Relaxed structures from a DFT study of SiH4 adsorbed on bare Re(0001)

They can include metastable forms and reference structures, such as a clean host or a free molecule. Learned potentials proposed many of the starting structures, and made any amorphous part.

A slab (H4Re64Si), relaxed in rev-vdW-DF2 with the first 32 atoms held:
69
Lattice="11.06 0 0 -5.53 9.5782 0 0 0 24.1176" pbc="T T F"
Re 0 1.597 5.024
Re 2.765 1.597 5.024
Re 5.53 1.597 5.024
Re 8.295 1.597 5.024
Re -1.383 3.99 5.024
Re 1.383 3.99 5.024
Re 4.147 3.99 5.024
Re 6.913 3.99 5.024
Re -2.766 6.385 5.024
Re 0 6.385 5.024
Re 2.766 6.385 5.024
Re 5.53 6.385 5.024
Re -4.147 8.78 5.024
Re -1.383 8.78 5.024
Re 1.383 8.78 5.024
Re 4.147 8.78 5.024
Re 1.383 0.798 7.261
Re 4.147 0.798 7.261
Re 6.913 0.798 7.261
Re 9.677 0.798 7.261
Re 0 3.193 7.261
Re 2.765 3.193 7.261
Re 5.53 3.193 7.261
Re 8.295 3.193 7.261
Re -1.383 5.587 7.261
Re 1.383 5.587 7.261
Re 4.147 5.587 7.261
Re 6.913 5.587 7.261
Re -2.766 7.982 7.261
Re 0 7.982 7.261
Re 2.765 7.982 7.261
Re 5.53 7.982 7.261
Re 0.002 1.605 9.559
Re 2.763 1.597 9.553
Re 5.528 1.597 9.55
Re 8.292 1.605 9.557
Re -1.383 3.991 9.569
Re 1.376 3.984 9.559
Re 4.145 3.991 9.553
Re 6.915 3.986 9.56
Re -2.76 6.385 9.56
Re -0.009 6.383 9.557
Re 2.769 6.39 9.59
Re 5.521 6.391 9.593
Re -4.149 8.782 9.553
Re -1.384 8.781 9.55
Re 1.381 8.781 9.551
Re 4.145 8.774 9.59
Re 6.907 0.81 11.648
Re 9.682 0.832 11.643
Re 1.355 5.566 11.643
Re 6.946 5.568 11.645
Re -0.013 7.981 11.648
Re 1.391 0.812 11.656
Re 4.149 0.797 11.664
Re 0 3.192 11.671
Re 2.757 3.178 11.656
Re 5.537 3.183 11.653
Re 8.299 3.191 11.664
Re 4.148 5.533 11.728
Re -1.379 5.585 11.664
Re -2.752 7.981 11.653
Re 2.715 8.011 11.733
Re 5.577 8.009 11.728
H 4.144 5.424 13.521
H 2.626 8.061 13.525
H 5.67 8.067 13.521
Si 4.15 7.183 13.575
H 4.149 7.184 15.062

A slab (H4Re64Si), relaxed in vdW-DF2 with the first 32 atoms held:
69
Lattice="11.3362 0 0 -5.6681 9.8175 0 0 0 24.72" pbc="T T F"
Re 0 1.637 5.15
Re 2.835 1.637 5.15
Re 5.668 1.637 5.15
Re 8.503 1.637 5.15
Re -1.417 4.09 5.15
Re 1.417 4.09 5.15
Re 4.251 4.09 5.15
Re 7.085 4.09 5.15
Re -2.835 6.545 5.15
Re 0 6.545 5.15
Re 2.835 6.545 5.15
Re 5.668 6.545 5.15
Re -4.251 8.999 5.15
Re -1.417 8.999 5.15
Re 1.417 8.999 5.15
Re 4.251 8.999 5.15
Re 1.417 0.818 7.443
Re 4.251 0.818 7.443
Re 7.085 0.818 7.443
Re 9.919 0.818 7.443
Re 0 3.272 7.443
Re 2.835 3.272 7.443
Re 5.668 3.272 7.443
Re 8.503 3.272 7.443
Re -1.417 5.727 7.443
Re 1.417 5.727 7.443
Re 4.251 5.727 7.443
Re 7.085 5.727 7.443
Re -2.835 8.181 7.443
Re 0 8.181 7.443
Re 2.835 8.181 7.443
Re 5.668 8.181 7.443
Re 0.003 1.645 9.801
Re 2.833 1.637 9.795
Re 5.666 1.637 9.792
Re 8.499 1.644 9.798
Re -1.418 4.091 9.812
Re 1.41 4.084 9.801
Re 4.249 4.094 9.796
Re 7.088 4.086 9.801
Re -2.828 6.545 9.801
Re -0.008 6.543 9.798
Re 2.841 6.551 9.845
Re 5.657 6.551 9.848
Re -4.256 9 9.796
Re -1.419 9.001 9.792
Re 1.419 8.998 9.793
Re 4.249 8.99 9.845
Re 1.426 0.834 11.945
Re 7.08 0.831 11.937
Re 9.924 0.859 11.931
Re 2.825 3.257 11.945
Re 5.676 3.262 11.942
Re 1.384 5.702 11.93
Re 7.126 5.703 11.933
Re -2.821 8.18 11.942
Re -0.014 8.179 11.937
Re 4.253 0.817 11.955
Re 0 3.272 11.963
Re 8.505 3.27 11.954
Re -1.413 5.726 11.954
Re 4.252 5.668 12.035
Re 2.779 8.213 12.039
Re 5.72 8.21 12.035
H 4.243 5.633 13.86
Si 4.255 7.361 13.916
H 2.763 8.221 13.866
H 5.745 8.235 13.86
H 4.256 7.362 15.393

A slab (H4Re64Si), relaxed in RPBE with the first 32 atoms held:
69
Lattice="11.1348 0 0 -5.5674 9.643 0 0 0 24.2808" pbc="T T F"
Re 0 1.608 5.059
Re 2.784 1.608 5.059
Re 5.567 1.608 5.059
Re 8.352 1.608 5.059
Re -1.392 4.018 5.059
Re 1.392 4.018 5.059
Re 4.175 4.018 5.059
Re 6.96 4.018 5.059
Re -2.784 6.428 5.059
Re 0 6.428 5.059
Re 2.784 6.428 5.059
Re 5.567 6.428 5.059
Re -4.175 8.839 5.059
Re -1.392 8.839 5.059
Re 1.392 8.839 5.059
Re 4.175 8.839 5.059
Re 1.392 0.803 7.311
Re 4.175 0.803 7.311
Re 6.96 0.803 7.311
Re 9.743 0.803 7.311
Re 0 3.214 7.311
Re 2.784 3.214 7.311
Re 5.567 3.214 7.311
Re 8.352 3.214 7.311
Re -1.392 5.625 7.311
Re 1.392 5.625 7.311
Re 4.175 5.625 7.311
Re 6.96 5.625 7.311
Re -2.784 8.036 7.311
Re 0 8.036 7.311
Re 2.784 8.036 7.311
Re 5.567 8.036 7.311
Re 0.003 1.616 9.625
Re 2.783 1.608 9.617
Re 5.565 1.608 9.615
Re 8.348 1.616 9.622
Re -1.393 4.018 9.634
Re 1.386 4.011 9.625
Re 4.173 4.019 9.62
Re 6.962 4.014 9.625
Re -2.779 6.428 9.625
Re -0.009 6.427 9.622
Re -4.178 8.841 9.62
Re -1.394 8.841 9.615
Re 1.391 8.84 9.619
Re 2.788 6.434 9.66
Re 5.558 6.434 9.662
Re 4.174 8.833 9.66
Re 1.401 0.818 11.731
Re 4.177 0.803 11.738
Re 6.954 0.815 11.723
Re 9.748 0.839 11.718
Re 0 3.214 11.745
Re 2.776 3.2 11.731
Re 5.574 3.205 11.728
Re 8.355 3.212 11.738
Re -1.389 5.623 11.738
Re 1.363 5.603 11.718
Re 6.994 5.605 11.721
Re -2.772 8.035 11.728
Re -0.013 8.034 11.723
Re 4.176 5.57 11.814
Re 2.734 8.065 11.819
Re 5.615 8.063 11.814
H 4.171 5.463 13.61
H 2.649 8.113 13.614
H 5.706 8.121 13.61
Si 4.18 7.23 13.659
H 4.178 7.232 15.151
